Relaxed structures: Fm-3m CoSi2(110) on Fd-3m Ge(100)

5 cells of CoSi2(110) on 6 of Ge(100), with [1-11] along [01-3]; the film is strained by +1.1% and −4.7% in the plane and +1.4% along its normal. The learned potential PET-MAD placed the film on the substrate, for up to three pairs of terminations. DFT then relaxed up to 6 Å on each side of the interface, with the rest of the substrate held and the rest of the film rigid, and the same atoms of each slab alone.

The interface (35 Co, 96 Ge, 12 H and 70 Si atoms), relaxed in r2SCAN+rVV10:
213
Lattice="4.0008 8.0016 0 -8.0016 8.0016 0 0 0 50.4" pbc="T T F"
H -1.188 2.007 7.416
H -5.189 6.008 7.416
H -2.807 6.016 7.411
H -1.188 6.008 7.416
H 1.194 6.017 7.411
H 2.812 6.008 7.416
H -6.807 10.017 7.411
H -5.189 10.009 7.416
H -2.807 10.017 7.411
H -1.188 10.009 7.416
H 1.194 10.017 7.411
H -2.807 14.018 7.411
Ge 0.005 2.009 8.355
Ge -3.996 6.01 8.355
Ge 0.005 6.01 8.355
Ge -3.996 10.011 8.355
Ge 0.005 10.011 8.355
Ge -3.996 14.011 8.355
Ge 0.003 0.008 9.732
Ge -3.997 4.009 9.732
Ge 0.003 4.009 9.732
Ge -3.997 8.01 9.732
Ge 0.003 8.01 9.732
Ge -3.997 12.011 9.732
Ge -1.997 4.005 11.142
Ge 2.004 4.005 11.142
Ge -5.998 8.006 11.142
Ge -1.997 8.006 11.142
Ge 2.004 8.006 11.142
Ge -1.997 12.007 11.142
Ge -2 2.005 12.562
Ge -6 6.005 12.562
Ge -2 6.005 12.562
Ge 2.001 6.005 12.562
Ge -6 10.006 12.562
Ge -1.999 10.006 12.562
Ge 0 2 13.979
Ge -4.001 6.001 13.979
Ge 0 6.001 13.979
Ge -4.001 10.002 13.979
Ge 0 10.002 13.979
Ge -4.001 14.003 13.979
Ge 0 0 15.394
Ge -4.001 4.001 15.394
Ge 0 4.001 15.394
Ge -4.001 8.002 15.394
Ge 0 8.002 15.394
Ge -4.001 12.002 15.394
Ge -2 4.001 16.808
Ge 2 4.001 16.808
Ge -6.001 8.002 16.808
Ge -2 8.002 16.808
Ge 2 8.002 16.808
Ge -2 12.002 16.808
Ge -2 2 18.223
Ge -6.001 6.001 18.223
Ge -2 6.001 18.223
Ge 2 6.001 18.223
Ge -6.001 10.002 18.223
Ge -2 10.002 18.223
Ge 0 2 19.637
Ge -4.001 6.001 19.637
Ge 0 6.001 19.637
Ge -4.001 10.002 19.637
Ge 0 10.002 19.637
Ge -4.001 14.003 19.637
Ge 0 0 21.052
Ge -4.001 4.001 21.052
Ge 0 4.001 21.052
Ge -4.001 8.002 21.052
Ge 0 8.002 21.052
Ge -4.001 12.002 21.052
Ge -2 4.001 22.466
Ge 2 4.001 22.466
Ge -6.001 8.002 22.466
Ge -2 8.002 22.466
Ge 2 8.002 22.466
Ge -2 12.002 22.466
Ge -2 2 23.881
Ge -6.001 6.001 23.881
Ge -2 6.001 23.881
Ge 2 6.001 23.881
Ge -6.001 10.002 23.881
Ge -2 10.002 23.881
Ge -0.001 2.001 25.337
Ge -4 6.001 25.266
Ge 0.013 5.984 25.318
Ge -4 10.048 25.261
Ge -0.001 9.957 25.259
Ge -4.015 14.019 25.319
Ge -4.021 8.044 26.61
Ge 0.017 11.96 26.609
Ge 0.029 8.002 26.731
Ge -4.034 12.002 26.734
Ge -0.019 4.005 26.784
Ge -7.989 7.999 26.784
Ge -2.055 7.978 28.028
Ge -1.948 12.025 28.027
Ge -2.09 4.019 28.155
Ge 1.985 3.973 28.229
Ge -5.919 7.985 28.152
Ge 2.008 8.04 28.228
Ge -2.738 6.066 29.448
Ge -2 10.001 29.362
Ge -5.282 5.937 29.453
Ge 1.977 6.008 29.648
Ge -1.948 2.083 29.733
Ge -6.061 9.927 29.72
Si 0.381 0.784 31.505
Si -0.43 3.269 31.521
Co -2.743 3.588 31.495
Co 0.58 5.317 31.545
Co -5.298 8.463 31.502
Si 0.179 9.59 31.533
Si -4.211 10.458 31.536
Co -4.615 14.728 31.545
Si -1.7 5.645 31.62
Si -6.335 6.404 31.619
Si 1.232 7.445 31.632
Co -2.018 10.022 31.556
Si -5.263 12.6 31.629
Si -3.061 8.008 31.669
Si -0.984 12.043 31.664
Co -0.018 2.022 33.388
Si -2.232 2.502 33.447
Si -3.371 4.782 33.427
Co -2.411 6.822 33.444
Si -4.671 7.264 33.431
Co -1.628 13.225 33.446
Si 0.986 4.079 33.472
Si -0.159 6.401 33.482
Si 2.981 7.968 33.47
Co 0.756 8.495 33.519
Si -1.459 8.891 33.489
Si -5.806 9.547 33.453
Si -2.577 11.156 33.489
Co -4.792 11.555 33.522
Si -3.878 13.648 33.482
Si -0.579 3.172 35.339
Co -2.797 3.649 35.348
Si -7.46 8.874 35.339
Co 0.393 5.227 35.369
Si -1.834 5.688 35.367
Si -6.206 6.359 35.367
Si 1.349 7.286 35.382
Si -3.004 7.977 35.366
Co -5.242 8.398 35.351
Si 0.203 9.622 35.399
Co -2.019 10.024 35.395
Si -4.242 10.426 35.4
Si -1.035 12.071 35.366
Si -5.388 12.763 35.383
Co -4.432 14.822 35.368
Co -0.019 2.023 37.272
Si -2.244 2.471 37.272
Si 0.957 4.071 37.272
Si -3.397 4.773 37.273
Si -0.196 6.374 37.273
Co -2.42 6.824 37.272
Si -4.645 7.272 37.272
Si 3.004 7.974 37.273
Co 0.781 8.424 37.272
Si -1.444 8.872 37.272
Si -5.797 9.574 37.273
Si -2.597 11.175 37.273
Co -4.821 11.625 37.272
Co -1.62 13.225 37.272
Si -3.844 13.673 37.272
Si -0.6 3.178 39.146
Si -1.843 5.667 39.145
Si -6.201 6.378 39.146
Si 1.358 7.267 39.145
Si -3 7.979 39.146
Si -7.444 8.868 39.145
Si 0.2 9.579 39.146
Si -4.244 10.468 39.145
Si -1.043 12.068 39.145
Si -5.401 12.78 39.146
Co -2.823 3.622 39.189
Co 0.378 5.222 39.189
Co -5.223 8.423 39.189
Co -2.023 10.023 39.189
Co -4.423 14.824 39.189
Co -0.022 2.022 41.006
Co -2.423 6.823 41.006
Co 0.778 8.423 41.006
Co -4.823 11.624 41.006
Co -1.623 13.224 41.006
Si -2.251 2.483 41.096
Si 0.95 4.083 41.096
Si -3.392 4.763 41.097
Si -0.191 6.364 41.097
Si -4.652 7.284 41.096
Si 3.009 7.964 41.097
Si -1.451 8.884 41.096
Si -5.793 9.564 41.097
Si -2.592 11.165 41.097
Si -3.851 13.685 41.096
Si -0.584 3.143 42.931
Si -1.86 5.699 42.928
Si -6.185 6.344 42.931
Si 1.341 7.3 42.928
Si -2.984 7.944 42.931
Si -7.461 8.9 42.928
Si 0.216 9.545 42.931
Si -4.26 10.5 42.928
Si -1.06 12.101 42.928
Si -5.385 12.745 42.931
Co -2.823 3.62 42.985
Co 0.378 5.221 42.985
Co -5.223 8.421 42.985
Co -2.023 10.022 42.985
Co -4.423 14.823 42.985

The strained slab of Fm-3m CoSi2(110) alone (35 Co and 70 Si atoms), relaxed in r2SCAN+rVV10:
105
Lattice="4.0008 8.0016 0 -8.0016 8.0016 0 0 0 25.6" pbc="T T F"
Co -2.837 3.623 7.033
Co 0.38 5.229 7.032
Co -5.228 8.427 7.035
Co -2.033 10.023 7.034
Co -4.445 14.823 7.032
Si -0.595 3.156 7.124
Si -1.864 5.692 7.128
Si -6.206 6.363 7.131
Si 1.322 7.313 7.121
Si -2.992 7.946 7.127
Si -7.473 8.897 7.125
Si 0.207 9.544 7.123
Si -4.272 10.506 7.123
Si -1.07 12.095 7.131
Si -5.387 12.739 7.124
Co -0.032 2.024 9.033
Si -2.263 2.478 8.956
Si 0.939 4.077 8.955
Si -3.404 4.773 8.957
Si -0.197 6.373 8.956
Co -2.428 6.823 9.034
Si -4.66 7.277 8.958
Si 2.995 7.972 8.957
Co 0.767 8.427 9.04
Si -1.463 8.879 8.958
Si -5.802 9.571 8.956
Si -2.605 11.171 8.959
Co -4.834 11.624 9.04
Co -1.635 13.227 9.027
Si -3.867 13.678 8.957
Si -0.611 3.181 10.898
Co -2.834 3.626 10.885
Co 0.368 5.224 10.883
Si -1.853 5.668 10.9
Si -6.211 6.381 10.898
Si 1.347 7.268 10.901
Si -3.01 7.981 10.899
Co -5.233 8.423 10.886
Si -7.456 8.869 10.898
Si 0.19 9.584 10.901
Co -2.033 10.026 10.887
Si -4.255 10.467 10.902
Si -1.056 12.07 10.897
Si -5.412 12.784 10.901
Co -4.432 14.826 10.885
Co -0.032 2.024 12.799
Si -2.257 2.473 12.799
Si 0.944 4.073 12.799
Si -3.409 4.775 12.799
Si -0.209 6.375 12.799
Co -2.433 6.825 12.799
Si -4.657 7.274 12.799
Si 2.992 7.976 12.799
Co 0.768 8.425 12.799
Si -1.457 8.874 12.799
Si -5.81 9.576 12.799
Si -2.609 11.176 12.799
Co -4.833 11.626 12.799
Co -1.632 13.226 12.799
Si -3.857 13.675 12.799
Si -0.612 3.179 14.672
Co -2.836 3.623 14.716
Co 0.365 5.224 14.716
Si -1.855 5.669 14.672
Si -6.213 6.38 14.672
Si 1.345 7.269 14.672
Si -3.013 7.98 14.672
Co -5.236 8.424 14.716
Si -7.457 8.869 14.672
Si 0.188 9.581 14.672
Co -2.035 10.025 14.716
Si -4.256 10.47 14.672
Si -1.055 12.07 14.672
Si -5.413 12.781 14.672
Co -4.436 14.825 14.716
Co -0.035 2.024 16.533
Co -2.435 6.824 16.533
Co 0.765 8.425 16.533
Co -4.836 11.626 16.533
Co -1.635 13.226 16.533
Si -2.264 2.484 16.622
Si 0.937 4.085 16.622
Si -3.405 4.765 16.624
Si -0.204 6.365 16.624
Si -4.664 7.285 16.622
Si 2.997 7.966 16.624
Si -1.464 8.886 16.622
Si -5.805 9.566 16.624
Si -2.604 11.166 16.624
Si -3.864 13.687 16.622
Si -0.597 3.145 18.458
Co -2.836 3.622 18.511
Co 0.365 5.222 18.511
Si -1.872 5.701 18.455
Si -6.198 6.346 18.458
Si 1.328 7.301 18.455
Si -2.997 7.946 18.458
Co -5.236 8.423 18.511
Si -7.474 8.902 18.455
Si 0.204 9.546 18.458
Co -2.035 10.023 18.511
Si -4.273 10.502 18.455
Si -1.072 12.102 18.455
Si -5.397 12.747 18.458
Co -4.436 14.824 18.511
